Relaxed crystal structures

KBa2Mo2ReO12 (C2/c), relaxed in r2SCAN:
{"group": "I2/a", "cell": {"a": 5.657, "b": 38.126, "c": 5.594, "beta": 90.1}, "sites": [["K", "4e", 0.75, 0.0425, 0.5], ["Re", "4e", 0.25, 0.0416, 0], ["Ba", "4e", 0.75, 0.1255, 0], ["Mo", "4e", 0.25, 0.1251, 0.5], ["Ba", "4e", 0.25, 0.2082, 0], ["Mo", "4e", 0.75, 0.2082, 0.5], ["O", "8f", 0.3686, 0.0154, 0.2216], ["O", "8f", 0.0261, 0.067, 0.121], ["O", "8f", 0.378, 0.1509, 0.7318], ["O", "8f", 0.0263, 0.099, 0.6288], ["O", "8f", 0.8725, 0.1824, 0.7328], ["O", "8f", 0.5198, 0.2342, 0.6216]]}

Cs2Ba3Mo3Re2O20 (I-4), relaxed in r2SCAN:
{"group": "I-4", "cell": {"a": 5.726, "c": 34.079}, "sites": [["Cs", "4e", 0, 0, 0.1948], ["Re", "4e", 0, 0, 0.3152], ["Ba", "2b", 0, 0, 0.5], ["Mo", "2a", 0, 0, 0], ["Ba", "4f", 0, 0.5, 0.9093], ["Mo", "4f", 0, 0.5, 0.0905], ["O", "8g", 0.2253, 0.126, 0.0288], ["O", "8g", 0.2283, 0.6311, 0.0624], ["O", "8g", 0.1286, 0.2834, 0.1203], ["O", "8g", 0.5939, 0.2632, 0.1572], ["O", "8g", 0.7232, 0.5839, 0.2155]]}

Rb2Ba3Mo3Re2O20 (I-4), relaxed in r2SCAN:
{"group": "I-4", "cell": {"a": 5.677, "c": 33.103}, "sites": [["Rb", "4e", 0, 0, 0.1951], ["Re", "4e", 0, 0, 0.311], ["Ba", "2b", 0, 0, 0.5], ["Mo", "2a", 0, 0, 0], ["Ba", "4f", 0, 0.5, 0.906], ["Mo", "4f", 0, 0.5, 0.0947], ["O", "8g", 0.2282, 0.1252, 0.0297], ["O", "8g", 0.2272, 0.6316, 0.0651], ["O", "8g", 0.1334, 0.2811, 0.1249], ["O", "8g", 0.6243, 0.2752, 0.1604], ["O", "8g", 0.7094, 0.6196, 0.2205]]}

Rb2Ba3Cr3Re2O20 (I-4), relaxed in r2SCAN:
{"group": "I-4", "cell": {"a": 5.491, "c": 34.088}, "sites": [["Rb", "4e", 0, 0, 0.1939], ["Re", "4e", 0, 0, 0.3108], ["Ba", "2b", 0, 0, 0.5], ["Cr", "2a", 0, 0, 0], ["Ba", "4f", 0, 0.5, 0.9071], ["Cr", "4f", 0, 0.5, 0.0944], ["O", "8g", 0.2316, 0.0909, 0.0269], ["O", "8g", 0.2293, 0.5989, 0.0673], ["O", "8g", 0.1021, 0.277, 0.1218], ["O", "8g", 0.6002, 0.2563, 0.1612], ["O", "8g", 0.7305, 0.5974, 0.2196]]}

CsRbBa3Mo3Re2O20 (C2), relaxed in r2SCAN:
{"group": "I2", "cell": {"a": 5.706, "b": 33.658, "c": 5.696, "beta": 89.98}, "sites": [["Cs", "2a", 0, 0.1969, 0], ["Rb", "2a", 0, 0.8075, 0], ["Re", "2a", 0, 0.6886, 0], ["Re", "2a", 0, 0.3156, 0], ["Ba", "2a", 0, 0.4996, 0], ["Mo", "2a", 0, 0, 0], ["Ba", "2b", 0, 0.0924, 0.5], ["Ba", "2b", 0, 0.408, 0.5], ["Mo", "2b", 0, 0.5915, 0.5], ["Mo", "2b", 0, 0.9066, 0.5], ["O", "4c", 0.1259, 0.0292, 0.2268], ["O", "4c", 0.631, 0.063, 0.2299], ["O", "4c", 0.2822, 0.1216, 0.128], ["O", "4c", 0.2631, 0.1603, 0.5929], ["O", "4c", 0.5846, 0.2196, 0.7245], ["O", "4c", 0.7733, 0.9708, 0.1253], ["O", "4c", 0.7743, 0.9358, 0.6316], ["O", "4c", 0.866, 0.8769, 0.2823], ["O", "4c", 0.3761, 0.8433, 0.2743], ["O", "4c", 0.2909, 0.7846, 0.6174]]}

Cs2Ba3Mn2Mo3O20 (I-4), relaxed in r2SCAN:
{"group": "I-4", "cell": {"a": 5.611, "c": 34.408}, "sites": [["Cs", "4e", 0, 0, 0.196], ["Mn", "4e", 0, 0, 0.3105], ["Ba", "2b", 0, 0, 0.5], ["Mo", "2a", 0, 0, 0], ["Ba", "4f", 0, 0.5, 0.9072], ["Mo", "4f", 0, 0.5, 0.091], ["O", "8g", 0.2316, 0.121, 0.0289], ["O", "8g", 0.2391, 0.6237, 0.0634], ["O", "8g", 0.1144, 0.2695, 0.1202], ["O", "8g", 0.5575, 0.2716, 0.1633], ["O", "8g", 0.7228, 0.5526, 0.2168]]}

Rb2Ba3Mo3Re2O20 (I41/a), relaxed in r2SCAN:
{"group": "I4_1/a", "origin": 1, "cell": {"a": 5.671, "c": 64.875}, "sites": [["Rb", "8e", 0, 0, 0.0991], ["Re", "8e", 0, 0, 0.4018], ["Ba", "4b", 0, 0, 0.5], ["Mo", "4a", 0, 0, 0], ["Ba", "8e", 0, 0, 0.2983], ["Mo", "8e", 0, 0, 0.202], ["O", "16f", 0.228, 0.125, 0.0152], ["O", "16f", 0.2301, 0.6305, 0.0332], ["O", "16f", 0.1288, 0.2796, 0.0636], ["O", "16f", 0.6073, 0.27, 0.0833], ["O", "16f", 0.7233, 0.6036, 0.1137]]}
